Relaxed point defects in Cu2ZnIn2S5 (C2221)

Each is one defect in a periodic cell, named by the atoms that it adds and removes. Nearby atoms may have rearranged, and its site needn't be the most stable one. Unless it was free, the lattice is the bulk crystal's, which may come from another functional.

One S vacancy (Cu16In16S39Zn8, charge +2), loosely relaxed in r2SCAN:
79
Lattice="0 10.9985 0 0 5.4992 -10.9758 -13.8324 2.7496 5.4879" pbc="T T T"
S -0.076 12.127 -9.675
S -0.012 6.707 -9.606
S -2.821 9.598 -9.456
S -2.772 15.096 -9.422
Cu -1.389 5.494 -8.219
Cu -4.207 8.235 -8.223
Cu -1.435 10.96 -8.229
Cu -4.191 13.746 -8.219
S -2.795 6.871 -7.019
S -5.589 9.609 -6.969
S -2.79 12.375 -7.019
S -0.003 9.79 -6.863
S -5.583 15.057 -6.933
S -8.273 6.767 -6.812
S -8.218 12.307 -6.783
Zn -6.576 7.915 -5.863
Cu -9.985 11.332 -5.861
In -4.128 5.455 -5.481
In -1.38 8.235 -5.494
In -4.134 10.98 -5.481
Cu -12.412 13.728 -5.517
In -1.391 13.733 -5.477
Zn -6.922 13.787 -5.508
Cu -9.651 16.49 -5.458
Cu -12.452 8.214 -5.447
S -11.075 6.825 -4.236
S -11.04 12.399 -4.227
S -8.23 15.208 -4.2
S -5.566 6.967 -4.066
S -5.575 12.472 -4.098
S -2.762 9.62 -3.956
S -2.777 4.098 -3.932
Zn -6.879 5.478 -2.798
Cu -4.168 8.268 -2.768
In -12.48 10.999 -2.764
In -12.574 16.369 -2.803
Cu -1.38 5.499 -2.748
Cu -1.375 10.998 -2.73
Cu -4.198 13.732 -2.728
In -9.626 13.785 -2.738
Zn -6.554 11.375 -2.395
In -10.149 7.765 -2.184
S -2.813 6.864 -1.56
S -5.594 4.052 -1.452
S -2.794 12.361 -1.529
S -13.818 7.006 -1.388
S -5.552 9.572 -1.45
S -8.112 6.82 -1.304
S -8.245 12.342 -1.253
S -11.018 9.754 -1.156
S -11.049 15.151 -1.236
Cu -9.632 5.572 -0.086
Cu -12.389 8.236 -0.059
Zn -6.911 2.812 0.038
In -1.402 2.756 -0.012
In -4.184 5.501 -0.006
In -1.427 8.24 -0.038
Zn -6.87 8.304 0.032
Cu -12.429 13.757 -0.017
In -4.13 11.007 0.062
Cu -9.588 11.054 0.092
S -11.023 6.874 1.229
S -11.042 12.397 1.223
S -8.263 4.25 1.284
S -8.23 9.69 1.299
S -5.573 6.967 1.44
S -13.819 9.439 1.353
S -5.61 12.451 1.447
S -13.825 14.944 1.366
In -9.637 2.778 2.72
In -12.451 5.476 2.734
Zn -6.931 5.543 2.693
In -12.445 10.988 2.726
Zn -6.907 10.972 2.722
In -9.644 8.266 2.754
S -13.821 7.021 4.104
S -13.822 12.519 4.121
S -11.056 4.085 4.289
S -11.034 9.641 4.276

One S vacancy (Cu16In16S39Zn8, charge -2), relaxed in r2SCAN:
79
Lattice="0 10.9985 0 0 5.4992 -10.9758 -13.8324 2.7496 5.4879" pbc="T T T"
S -2.677 9.54 -9.539
S -2.799 15.179 -9.475
Cu -4.17 8.345 -8.313
Cu -1.399 10.941 -8.249
Zn -6.909 11.035 -8.231
Cu -4.193 13.774 -8.245
Zn -6.882 16.531 -8.229
Cu -1.578 5.359 -7.973
S -2.831 6.949 -7.011
S -2.786 12.39 -7.043
S -5.597 9.567 -6.945
S -5.593 15.066 -6.922
S -8.232 6.816 -6.786
S -8.26 12.311 -6.788
Cu -12.225 8.073 -5.758
In -4.189 5.535 -5.486
Zn -6.923 8.279 -5.487
In -1.341 8.352 -5.538
In -4.19 11.028 -5.504
Cu -12.419 13.672 -5.487
In -1.392 13.736 -5.474
Zn -6.97 13.786 -5.497
Cu -9.64 16.526 -5.476
Cu -9.67 11.085 -5.406
S -11.025 6.92 -4.232
S -8.237 9.718 -4.189
S -11.181 12.257 -4.181
S -8.289 15.189 -4.163
S -0.024 6.745 -4.133
S -5.635 12.469 -4.092
S -13.829 14.977 -4.128
S -2.805 4.15 -3.978
S -5.62 6.959 -4.043
S -2.821 9.63 -3.986
Cu -4.213 8.271 -2.751
In -12.901 10.362 -2.824
Cu -1.443 11.057 -2.765
In -9.762 13.646 -2.796
Cu -4.261 13.799 -2.803
In -12.445 16.495 -2.75
Zn -6.943 5.5 -2.746
Cu -1.408 5.521 -2.737
In -9.647 8.329 -2.666
Zn -6.917 11.019 -2.749
S -2.902 12.408 -1.64
S -5.601 4.089 -1.45
S -2.816 6.91 -1.526
S -0.048 4.319 -1.373
S -5.616 9.558 -1.441
S -0.028 9.804 -1.404
S -13.781 12.558 -1.406
S -8.223 6.809 -1.296
S -13.802 7.05 -1.338
S -8.228 12.333 -1.312
S -11.016 15.15 -1.227
S -10.918 9.661 -1.102
In -4.183 11.076 -0.075
Zn -6.916 2.778 -0.024
In -4.092 5.42 0.036
Cu -9.628 5.519 0.001
Zn -6.903 8.246 0.014
Cu -12.386 8.311 0.02
In -1.395 8.254 0.006
Cu -12.416 13.745 -0.033
In -0.983 2.215 0.1
Cu -9.555 11.048 0.058
S -11.023 6.876 1.231
S -11.012 12.399 1.237
S -8.225 4.224 1.298
S -8.192 9.704 1.342
S -5.562 6.938 1.429
S -5.596 12.481 1.432
S -13.804 14.978 1.378
In -9.631 2.786 2.748
In -9.657 8.278 2.748
In -12.435 10.994 2.728
In -12.497 5.589 2.781
S -11.01 4.192 4.26
S -11.045 9.641 4.293

One S vacancy (Cu16In16S39Zn8, charge +1, atomic moments summing to 0.7 μB), relaxed in r2SCAN:
79
Lattice="0 10.9985 0 0 5.4992 -10.9758 -13.8324 2.7496 5.4879" pbc="T T T"
S -0.072 12.149 -9.657
S -0.007 6.724 -9.599
S -2.825 9.599 -9.457
S -2.769 15.101 -9.426
Cu -1.384 5.499 -8.22
Cu -4.206 8.235 -8.216
Cu -1.443 10.973 -8.235
Cu -4.185 13.754 -8.216
S -2.791 6.875 -7.016
S -5.592 9.605 -6.966
S -2.798 12.375 -7.015
S -0.007 4.257 -6.87
S -0.026 9.806 -6.866
S -5.579 15.059 -6.933
S -8.259 6.76 -6.82
S -8.208 12.31 -6.787
Zn -6.561 7.894 -5.868
Cu -9.982 11.352 -5.865
In -4.119 5.451 -5.482
Cu -12.465 8.228 -5.458
In -1.371 8.242 -5.495
In -4.134 10.975 -5.484
In -1.388 13.738 -5.482
Cu -12.429 13.752 -5.52
Zn -6.921 13.79 -5.507
Cu -9.633 16.462 -5.483
S -11.072 6.808 -4.36
S -11.051 12.417 -4.244
S -8.216 15.202 -4.195
S 0 6.696 -4.12
S -5.555 6.953 -4.071
S -5.576 12.462 -4.102
S -2.769 9.617 -3.961
S -2.783 4.092 -3.927
Zn -6.876 5.479 -2.771
Cu -4.175 8.266 -2.768
In -12.511 16.423 -2.836
Cu -1.395 5.5 -2.743
In -12.461 11.013 -2.744
Cu -1.379 10.999 -2.748
Cu -4.195 13.71 -2.727
In -9.628 13.775 -2.742
Zn -6.551 11.375 -2.386
In -10.35 7.582 -2.02
S -2.821 6.867 -1.554
S -2.78 12.36 -1.526
S -5.575 4.033 -1.448
S -0.001 4.279 -1.382
S -5.541 9.578 -1.445
S -0.007 9.773 -1.384
S -8.057 6.814 -1.307
S -8.235 12.348 -1.247
S -11.048 15.117 -1.238
S -11.032 9.831 -1.145
Cu -9.612 5.558 -0.102
Cu -12.405 8.279 -0.062
Zn -6.905 2.813 0.042
In -1.392 2.757 -0.002
In -4.192 5.502 -0.004
In -1.417 8.242 -0.039
Zn -6.868 8.278 0.015
Cu -12.43 13.745 -0.014
In -4.123 11.011 0.057
Cu -9.579 11.065 0.1
S -11.03 6.872 1.216
S -11.034 12.409 1.245
S -8.259 4.244 1.29
S -8.219 9.682 1.293
S -5.603 12.447 1.45
S -13.823 14.954 1.365
S -5.56 6.968 1.454
In -9.639 2.787 2.741
In -12.447 5.494 2.733
Zn -6.928 5.542 2.69
In -9.65 8.252 2.735
In -12.44 10.995 2.73
Zn -6.909 10.966 2.714
S -11.06 4.106 4.292
S -11.031 9.624 4.252

One S vacancy (Cu16In16S39Zn8, charge -1, atomic moments summing to 0.7 μB), relaxed in r2SCAN:
79
Lattice="0 10.9985 0 0 5.4992 -10.9758 -13.8324 2.7496 5.4879" pbc="T T T"
S 0.001 12.22 -9.61
S -2.754 9.6 -9.48
S -2.825 15.139 -9.488
Cu -4.204 8.307 -8.283
Cu -1.386 10.958 -8.233
Cu -4.203 13.753 -8.237
Cu -1.679 5.261 -7.92
S -2.833 6.937 -6.997
S -2.786 12.386 -7.03
S -5.603 9.568 -6.936
S -5.596 15.064 -6.936
S -8.238 6.811 -6.789
S -8.236 12.315 -6.784
Cu -12.146 7.997 -5.793
In -4.204 5.516 -5.478
Zn -6.922 8.271 -5.489
In -1.349 8.322 -5.512
In -4.191 11.019 -5.498
Cu -12.445 13.692 -5.502
Zn -6.925 13.772 -5.483
In -1.403 13.75 -5.482
Cu -9.629 16.499 -5.487
Cu -9.635 11.053 -5.438
S -11.003 6.884 -4.228
S -8.235 9.71 -4.187
S -11.098 12.333 -4.24
S -8.253 15.194 -4.171
S -0.018 6.737 -4.106
S -5.597 12.465 -4.051
S -2.801 4.143 -3.967
S -5.609 6.965 -4.041
S -2.802 9.641 -3.971
In -12.753 10.634 -3.025
Cu -1.435 11.064 -2.763
In -9.71 13.697 -2.771
Zn -6.927 5.51 -2.742
Cu -1.4 5.499 -2.72
In -9.65 8.322 -2.682
Cu -4.204 8.272 -2.75
Zn -6.919 11.016 -2.749
Cu -4.195 13.763 -2.741
In -12.443 16.489 -2.747
S -2.808 6.899 -1.531
S -2.787 12.434 -1.527
S -5.596 4.074 -1.448
S -13.806 7.059 -1.354
S -5.602 9.568 -1.445
S -0.023 9.812 -1.386
S -13.781 12.505 -1.425
S -0.058 4.255 -1.343
S -8.232 6.819 -1.3
S -8.236 12.321 -1.306
S -11.039 9.681 -1.217
S -11.026 15.145 -1.219
In -4.182 11.072 -0.061
Zn -6.917 2.77 -0.017
Cu -9.634 5.524 -0.001
In -4.137 5.46 0.018
In -1.395 8.245 0.002
Cu -12.394 8.318 0.018
Zn -6.912 8.26 0.004
Cu -9.625 11.011 -0.009
Cu -12.429 13.728 -0.044
In -1.102 2.425 0.28
S -11.037 6.885 1.226
S -11.025 12.391 1.216
S -8.232 4.219 1.29
S -8.235 9.71 1.304
S -5.587 6.949 1.429
S -5.603 12.467 1.435
S -13.813 14.974 1.352
In -9.628 2.769 2.729
Zn -6.916 5.524 2.739
In -9.646 8.263 2.748
In -12.427 11.008 2.735
Zn -6.912 11.016 2.733
In -12.488 5.557 2.761
S -11.005 4.178 4.252
S -11.047 9.633 4.28

One In vacancy (Cu16In15S40Zn8, charge -3), loosely relaxed in r2SCAN:
79
Lattice="0 10.9985 0 0 5.4992 -10.9758 -13.8324 2.7496 5.4879" pbc="T T T"
S -0.021 12.212 -9.616
S -2.784 15.118 -9.456
S -2.807 9.635 -9.43
Cu -1.443 5.554 -8.182
Cu -4.146 8.196 -8.183
Zn -6.906 10.998 -8.202
Cu -1.348 10.963 -8.169
Cu -4.201 13.763 -8.224
Zn -6.895 16.498 -8.217
S -2.693 6.982 -6.966
S -2.816 12.375 -7.011
S -5.581 9.565 -6.93
S -5.577 15.082 -6.909
S -8.23 6.809 -6.78
S -8.241 12.318 -6.778
S -0.119 9.729 -6.74
In -4.048 5.629 -5.578
Cu -12.423 8.246 -5.489
Zn -6.866 8.251 -5.489
Cu -9.636 11.009 -5.472
Cu -12.427 13.743 -5.49
Zn -6.869 13.751 -5.488
In -1.417 13.75 -5.487
Cu -9.637 16.49 -5.499
In -4.051 10.877 -5.401
S -11.03 6.859 -4.258
S -0.11 6.762 -4.23
S -8.228 9.691 -4.194
S -11.065 12.338 -4.239
S -8.237 15.185 -4.196
S -13.807 9.459 -4.102
S 0 12.223 -4.115
S -5.579 12.42 -4.066
S -2.819 4.126 -3.968
S -5.579 6.938 -4.045
S -2.696 9.526 -4.011
Zn -6.908 5.511 -2.769
Cu -1.358 5.536 -2.808
Cu -4.153 8.307 -2.8
Cu -1.446 10.949 -2.79
Zn -6.9 11.008 -2.757
In -9.667 13.735 -2.76
Cu -4.202 13.737 -2.754
In -9.668 8.278 -2.738
In -12.468 16.481 -2.737
In -12.583 11.082 -2.602
S -2.805 6.869 -1.55
S -2.782 12.384 -1.52
S -5.603 4.058 -1.446
S -0.023 4.284 -1.362
S -13.83 7.025 -1.372
S -5.594 9.554 -1.443
S -8.235 6.813 -1.307
S -8.241 12.299 -1.304
S -11.054 9.617 -1.212
S -11.026 15.126 -1.217
Cu -12.483 13.708 -0.072
Zn -6.914 2.749 -0.002
In -1.393 2.741 0.049
Cu -9.62 5.498 0.001
In -4.166 5.503 -0.001
Zn -6.915 8.265 0.002
In -1.396 8.258 -0.044
Cu -9.652 10.997 0
In -4.173 11.002 0
Cu -12.479 8.28 0.076
S -11.02 6.867 1.223
S -11.053 12.375 1.217
S -8.233 4.192 1.313
S -8.24 9.704 1.311
S -5.606 6.949 1.444
S -5.595 12.453 1.441
In -12.582 10.908 2.606
In -9.667 2.724 2.738
In -12.466 5.513 2.741
In -9.67 8.268 2.762
S -13.809 12.534 4.102
S -11.066 9.658 4.247
S -11.027 4.138 4.264

One In vacancy (Cu16In15S40Zn8, charge -2, atomic moments summing to 0.9 μB), loosely relaxed in r2SCAN:
79
Lattice="0 10.9985 0 0 5.4992 -10.9758 -13.8324 2.7496 5.4879" pbc="T T T"
S -0.023 12.207 -9.603
S -2.802 9.626 -9.442
S -2.787 15.121 -9.445
Cu -1.444 5.552 -8.194
Cu -4.157 8.183 -8.183
Cu -1.358 10.944 -8.165
Zn -6.908 10.998 -8.203
Cu -4.206 13.758 -8.221
Zn -6.897 16.497 -8.218
S -2.69 6.987 -6.98
S -2.814 12.369 -7.013
S -0.003 4.279 -6.858
S -5.579 9.556 -6.932
S -5.568 15.087 -6.908
S -8.233 6.805 -6.782
S -8.236 12.317 -6.777
S -0.119 9.725 -6.739
In -4.059 5.631 -5.569
Cu -12.431 8.245 -5.488
Zn -6.882 8.251 -5.489
Cu -9.638 11.012 -5.472
Cu -12.437 13.745 -5.487
In -1.425 13.749 -5.487
Zn -6.863 13.751 -5.489
Cu -9.639 16.485 -5.499
In -4.061 10.877 -5.411
S -11.031 6.86 -4.261
S -0.113 6.766 -4.232
S -8.231 9.694 -4.194
S -11.063 12.346 -4.242
S -8.232 15.183 -4.197
S -13.807 9.469 -4.099
S -0.004 12.221 -4.115
S -5.571 12.416 -4.067
S -2.814 4.134 -3.967
S -5.581 6.946 -4.043
S -2.696 9.524 -3.995
Zn -6.91 5.509 -2.768
Cu -1.36 5.553 -2.807
Cu -4.161 8.319 -2.795
Zn -6.903 11.008 -2.758
Cu -1.447 10.951 -2.78
In -9.657 13.736 -2.76
Cu -4.203 13.742 -2.757
In -9.662 8.276 -2.738
In -12.458 16.484 -2.737
In -12.565 11.094 -2.604
S -5.6 4.055 -1.451
S -2.802 6.877 -1.536
S -2.785 12.38 -1.531
S -0.02 4.288 -1.373
S -5.591 9.552 -1.441
S -8.235 6.81 -1.307
S -8.237 12.298 -1.303
S -11.055 9.618 -1.213
S -11.028 15.125 -1.217
Cu -12.487 13.712 -0.07
In -1.385 2.743 0.033
Zn -6.917 2.755 -0.003
Cu -9.624 5.5 0.001
In -4.175 5.501 -0.001
Zn -6.917 8.259 0.004
In -1.387 8.259 -0.028
Cu -9.654 10.996 0
In -4.174 11 0
Cu -12.484 8.279 0.075
S -11.024 6.87 1.223
S -11.054 12.374 1.216
S -8.234 4.196 1.312
S -8.237 9.705 1.309
S -5.602 6.949 1.446
S -5.592 12.454 1.435
In -12.565 10.899 2.607
In -9.662 2.724 2.736
In -12.454 5.51 2.742
In -9.66 8.266 2.763
S -13.808 12.526 4.098
S -11.066 9.651 4.249
S -11.029 4.135 4.266

One interstitial S atom (Cu16In16S41Zn8, charge -2), loosely relaxed in r2SCAN:
81
Lattice="0 10.9985 0 0 5.4992 -10.9758 -13.8324 2.7496 5.4879" pbc="T T T"
S -0.034 6.777 -9.644
S -3.257 15.243 -9.638
S -2.776 9.617 -9.49
Cu -1.755 5.713 -8.542
Cu -1.37 10.981 -8.255
Cu -4.18 8.315 -8.233
Zn -6.919 10.991 -8.186
Cu -4.289 13.732 -8.23
Zn -6.844 16.601 -8.193
S -0.824 14.717 -8.128
S -2.891 12.295 -7.051
S -2.809 6.947 -6.99
S -5.616 9.52 -6.899
S -5.605 15.081 -6.881
S -8.244 6.801 -6.734
S -8.116 12.293 -6.647
S -10.978 15.147 -6.6
Cu -9.652 10.917 -5.605
Cu -12.321 13.55 -5.599
In -1.369 13.681 -5.611
In -4.142 5.505 -5.476
Cu -12.404 8.284 -5.485
In -4.192 10.948 -5.457
Zn -6.913 8.225 -5.442
In -1.346 8.249 -5.43
Zn -6.843 13.773 -5.381
Cu -9.633 16.556 -5.364
S -10.95 12.27 -4.263
S -11.08 6.877 -4.167
S -8.286 9.671 -4.224
S -13.619 14.678 -4.144
S -8.232 15.192 -4.136
S -2.74 4.134 -4.002
S -5.578 6.925 -4.017
S -0.19 11.937 -4.049
S -5.552 12.434 -3.987
S -2.856 9.528 -3.92
Zn -6.989 10.996 -2.811
Cu -4.162 13.817 -2.772
Zn -6.912 5.509 -2.724
Cu -1.399 5.537 -2.701
In -9.657 8.245 -2.71
In -12.457 10.991 -2.747
In -9.645 13.705 -2.723
Cu -4.182 8.153 -2.629
Cu -1.478 10.807 -2.588
In -12.47 16.434 -2.57
S -5.699 9.525 -1.553
S -2.816 12.395 -1.565
S -5.578 4.076 -1.439
S -2.691 6.936 -1.376
S -8.22 6.809 -1.29
S -8.193 12.307 -1.278
S -13.816 12.514 -1.345
S -10.974 9.703 -1.196
S -0.06 9.715 -1.171
S -10.952 15.047 -1.13
In -4.43 11.145 -0.189
In -1.362 2.799 -0.104
S -13.03 6.482 -0.057
Zn -6.942 2.831 0.009
Cu -9.573 5.499 0.035
In -4.164 5.538 -0.005
Zn -6.92 8.272 0.014
Cu -9.579 11.05 0.066
Cu -12.427 13.72 0.101
Cu -12.072 8.465 0.322
In -1.335 8.257 0.479
S -8.117 9.799 1.336
S -11.022 12.337 1.312
S -5.621 1.578 1.45
S -8.24 4.195 1.363
S -5.649 6.916 1.443
S -10.573 7.027 1.448
S -13.773 9.531 1.468
In -12.491 5.528 2.299
In -9.666 2.769 2.815
In -12.447 11.039 2.915
In -9.381 8.417 2.965
S -13.752 6.967 3.968
S -11.146 4.189 4.149

One interstitial S atom (Cu16In16S41Zn8, charge -1, atomic moments summing to 0.8 μB), loosely relaxed in r2SCAN:
81
Lattice="0 10.9985 0 0 5.4992 -10.9758 -13.8324 2.7496 5.4879" pbc="T T T"
S -0.029 6.782 -9.644
S -3.179 15.202 -9.603
S -2.779 9.62 -9.482
Cu -1.743 5.707 -8.535
Cu -4.191 8.311 -8.24
Zn -6.918 10.993 -8.192
Cu -1.383 10.985 -8.242
Cu -4.269 13.712 -8.21
Zn -6.858 16.57 -8.195
S -0.821 14.762 -7.997
S -2.823 6.948 -6.987
S -2.882 12.287 -7.019
S -5.623 9.521 -6.905
S -5.596 15.07 -6.89
S -8.239 6.795 -6.74
S -8.142 12.298 -6.674
S -10.996 15.151 -6.608
Cu -9.647 10.933 -5.581
Cu -12.343 13.582 -5.576
In -1.399 13.697 -5.56
In -4.163 5.506 -5.474
Cu -12.411 8.284 -5.486
In -4.209 10.939 -5.45
Zn -6.915 8.225 -5.445
In -1.357 8.256 -5.443
Zn -6.849 13.768 -5.401
Cu -9.631 16.551 -5.378
S -10.969 12.287 -4.263
S -11.07 6.89 -4.186
S -8.277 9.674 -4.216
S -0.148 11.983 -4.07
S -13.663 14.721 -4.139
S -8.23 15.19 -4.148
S -2.753 4.144 -3.985
S -5.58 6.932 -4.012
S -5.566 12.43 -3.992
S -2.841 9.54 -3.921
Zn -6.975 10.985 -2.792
Cu -4.175 13.804 -2.768
Zn -6.913 5.503 -2.728
Cu -1.4 5.541 -2.698
In -9.643 8.247 -2.708
In -12.458 11 -2.74
In -9.625 13.697 -2.729
Cu -4.183 8.172 -2.641
Cu -1.452 10.843 -2.625
In -12.436 16.437 -2.625
S -2.805 12.397 -1.567
S -5.674 9.526 -1.518
S -5.583 4.07 -1.438
S -2.711 6.924 -1.394
S -8.219 6.806 -1.289
S -8.191 12.298 -1.274
S -13.818 12.522 -1.345
S -10.97 9.707 -1.197
S -0.063 9.733 -1.185
S -10.953 15.045 -1.16
S -13.007 6.54 -0.165
In -4.38 11.13 -0.164
In -1.369 2.807 -0.094
Zn -6.927 2.809 0.012
Cu -9.57 5.479 0.018
In -4.176 5.529 -0.001
Zn -6.919 8.263 0.02
Cu -9.579 11.048 0.07
Cu -12.411 13.721 0.078
Cu -12.078 8.47 0.346
In -1.349 8.234 0.402
S -8.149 9.769 1.337
S -11.024 12.345 1.306
S -8.23 4.192 1.351
S -10.642 6.968 1.414
S -5.612 1.541 1.456
S -5.638 6.923 1.45
S -13.785 9.54 1.468
In -12.478 5.495 2.386
In -9.647 2.764 2.807
In -9.436 8.399 2.947
In -12.448 11.054 2.902
S -13.757 6.982 3.978
S -11.119 4.173 4.173

One interstitial Zn atom (Cu16In16S40Zn9, charge +2), relaxed in r2SCAN:
81
Lattice="0 10.9985 0 0 5.4992 -10.9758 -13.8324 2.7496 5.4879" pbc="T T T"
S -2.801 9.627 -9.583
S -2.734 15.053 -9.397
Cu -4.201 8.226 -8.276
Cu -1.38 5.484 -8.19
Zn -6.925 10.984 -8.202
Cu -1.317 11.073 -8.155
Cu -4.194 13.737 -8.21
Zn -6.992 16.4 -8.125
S -2.805 6.87 -7.027
S -5.579 9.53 -6.958
S -2.809 12.349 -7.019
S -0.003 9.756 -6.859
S -5.58 15.027 -6.911
S -8.231 6.803 -6.778
S -8.226 12.292 -6.769
In -4.184 5.491 -5.483
Cu -12.389 8.241 -5.47
In -1.407 8.242 -5.483
Zn -6.91 8.257 -5.499
Cu -9.617 10.989 -5.485
In -4.205 10.989 -5.486
Cu -12.388 13.736 -5.506
Zn -6.911 13.729 -5.467
In -1.407 13.733 -5.489
Cu -9.617 16.491 -5.485
S -11.019 6.848 -4.263
S -11.028 12.351 -4.278
S -8.229 9.689 -4.198
S -8.233 15.181 -4.189
S -5.583 6.951 -4.056
S -0.005 12.222 -4.109
S -13.798 14.928 -4.123
S -13.773 9.415 -4.048
S -2.807 9.629 -3.954
S -5.578 12.45 -4.014
S -2.808 4.103 -3.945
Cu -1.381 5.486 -2.787
Zn -6.994 5.582 -2.838
In -9.637 8.244 -2.751
Cu -4.194 8.243 -2.76
Cu -1.326 10.913 -2.804
Zn -6.926 11.001 -2.771
In -9.669 13.752 -2.754
In -12.377 10.994 -2.698
Cu -4.198 13.743 -2.677
In -12.424 16.487 -2.731
S -2.732 6.922 -1.581
S -5.65 9.479 -1.484
S -5.606 4.096 -1.356
S -13.827 7.011 -1.354
S -2.792 12.348 -1.394
S -8.249 6.768 -1.299
S -8.267 12.272 -1.328
S -11.005 9.6 -1.193
S -11.044 15.105 -1.204
Zn -4.174 2.738 0.006
In -1.115 2.739 0.005
Cu -9.641 5.476 -0.006
In -4.203 5.777 -0.022
Cu -12.421 8.237 0
Zn -6.99 8.242 0.002
In -1.313 8.236 0.002
In -4.196 10.705 0.019
Cu -9.641 11.004 0.013
Cu -12.451 13.741 0.003
Zn -7.115 13.741 0.004
S -11.003 6.881 1.2
S -11.044 12.374 1.211
S -8.267 4.207 1.336
S -8.246 9.714 1.307
S -13.827 9.464 1.355
S -5.605 12.38 1.358
S -5.651 7.004 1.488
In -12.372 5.482 2.701
In -12.426 10.988 2.734
In -9.671 2.728 2.762
In -9.633 8.237 2.76
S -13.771 7.061 4.051
S -13.799 12.546 4.128
S -11.028 4.129 4.284
S -11.017 9.634 4.27

One interstitial In atom (Cu16In17S40Zn8, charge +3), loosely relaxed in r2SCAN:
81
Lattice="0 10.9985 0 0 5.4992 -10.9758 -13.8324 2.7496 5.4879" pbc="T T T"
S -0.032 12.191 -9.643
S -2.816 9.57 -9.493
S -2.825 15.083 -9.494
Cu -1.467 5.5 -8.303
Cu -4.21 8.22 -8.262
Cu -1.386 10.912 -8.31
Cu -4.243 13.723 -8.308
Zn -6.861 16.482 -8.238
S -3.042 12.093 -7.199
S -0.309 4.035 -6.958
S -2.8 6.871 -7.036
S -5.686 9.442 -6.99
S -5.571 15.007 -6.943
S -8.226 6.707 -6.774
S -8.213 12.275 -6.775
S -10.88 9.475 -6.577
In -1.824 13.384 -5.652
In -1.458 8.338 -5.587
In -4.253 5.535 -5.527
Zn -6.959 8.186 -5.484
In -4.386 10.842 -5.473
Cu -12.419 13.742 -5.467
Zn -6.911 13.746 -5.477
Cu -12.444 8.213 -5.442
Cu -9.572 11.003 -5.44
Cu -9.635 16.486 -5.431
S -11.008 12.378 -4.284
S -11.059 6.846 -4.235
S -8.199 9.682 -4.181
S -8.218 15.194 -4.184
S -13.822 9.462 -4.087
S -2.81 4.058 -4.034
S -5.586 6.954 -4.033
S -2.782 9.659 -3.98
S -5.602 12.435 -4.041
In -9.592 8.21 -2.777
Cu -4.151 8.24 -2.773
In -12.444 11.049 -2.769
Cu -1.361 11.087 -2.837
In -12.426 16.406 -2.773
Cu -1.386 5.389 -2.725
Zn -6.907 5.494 -2.746
Zn -6.916 10.988 -2.714
In -9.598 13.738 -2.744
Cu -4.21 13.712 -2.744
S -2.764 6.817 -1.578
S -2.795 12.352 -1.558
S -5.591 4.032 -1.479
S -5.574 9.514 -1.479
S -0.035 9.858 -1.375
S -13.806 12.589 -1.37
S -8.233 6.791 -1.304
S -10.918 9.731 -1.317
S -8.222 12.3 -1.283
S -11.027 15.119 -1.216
In -1.431 2.679 0.007
Zn -6.907 2.76 -0.019
Cu -9.626 5.499 -0.043
In -4.208 5.471 -0.031
In -1.402 8.244 -0.046
Zn -6.918 8.254 -0.037
In -4.225 10.983 -0.032
Cu -12.446 13.815 0.033
Cu -9.615 11.049 0.06
Cu -11.868 8.865 0.457
In -13.672 7.08 0.959
S -11.026 12.442 1.229
S -8.236 4.227 1.264
S -10.979 6.864 1.282
S -8.21 9.718 1.282
S -13.814 15.135 1.337
S -5.621 6.928 1.383
S -13.784 9.682 1.418
S -5.597 12.439 1.416
In -9.49 2.707 2.724
Zn -6.911 5.499 2.715
In -9.517 8.338 2.833
In -12.304 11.165 2.899
In -12.238 5.341 3.005
S -13.763 6.975 4.142
S -11.027 9.62 4.314

One interstitial In atom (Cu16In17S40Zn8, charge +1), relaxed in r2SCAN:
81
Lattice="0 10.9985 0 0 5.4992 -10.9758 -13.8324 2.7496 5.4879" pbc="T T T"
S -0.016 6.705 -9.597
S -0.064 12.178 -9.639
S -2.81 9.614 -9.444
S -2.783 15.125 -9.435
Cu -1.371 5.476 -8.209
Cu -4.189 8.243 -8.219
Zn -6.833 11.03 -8.176
Cu -1.429 10.993 -8.228
Cu -4.169 13.749 -8.244
Zn -6.894 16.534 -8.225
S -2.81 6.837 -7.033
S -2.829 12.34 -7.023
S -5.562 15.057 -6.98
S -5.57 9.533 -6.914
S -0.053 9.724 -6.865
S -8.229 6.822 -6.799
S -8.195 12.293 -6.758
S -11.003 15.084 -6.599
In -4.217 5.498 -5.489
In -1.45 8.177 -5.476
Cu -12.478 8.288 -5.545
Zn -6.918 8.265 -5.484
In -4.194 10.975 -5.456
Cu -12.46 13.712 -5.477
Zn -6.811 13.739 -5.532
In -1.471 13.741 -5.523
Cu -9.581 16.526 -5.476
Cu -9.581 11.003 -5.449
S -11.02 6.952 -4.389
S -11.064 12.325 -4.289
S -8.123 15.197 -4.291
S -8.212 9.702 -4.166
S -0.054 6.63 -4.123
S -5.607 6.952 -4.053
S -2.833 4.104 -3.973
S -2.819 9.569 -3.953
S -0.184 12.229 -4.015
S -5.588 12.431 -4.027
In -9.486 13.636 -2.957
In -12.546 16.606 -2.981
Zn -6.886 5.474 -2.761
In -9.631 8.22 -2.771
Cu -1.451 5.45 -2.735
Cu -4.231 8.223 -2.741
Cu -1.466 10.898 -2.684
In -12.428 10.952 -2.731
Zn -6.904 10.99 -2.713
Cu -4.19 13.715 -2.746
S -10.615 15.54 -1.872
S -5.59 4.024 -1.465
S -2.843 6.834 -1.544
S -2.8 12.363 -1.507
S -0.031 4.278 -1.362
S -13.815 6.986 -1.359
S -5.542 9.585 -1.438
S -8.097 6.902 -1.322
S -0.015 9.719 -1.349
S -8.262 12.29 -1.284
S -11.028 9.579 -1.231
In -1.416 2.737 0.017
In -4.221 5.471 0.007
Cu -12.44 8.247 -0.017
In -1.486 8.219 -0.018
Zn -6.824 8.322 0.023
Cu -9.628 10.927 -0.023
In -4.182 11.022 0.041
Zn -6.896 13.74 -0.028
Cu -9.204 5.945 0.364
Cu -12.948 13.173 0.522
In -11.116 15.052 0.499
S -11.001 7.009 1.292
S -8.188 9.731 1.304
S -11.076 12.11 1.327
S -8.117 4.199 1.355
S -5.595 12.475 1.449
S -5.567 6.962 1.455
In -9.699 2.749 2.786
In -12.43 5.508 2.813
In -9.541 8.331 2.825
In -12.519 10.8 2.862
S -11.022 4.171 4.346
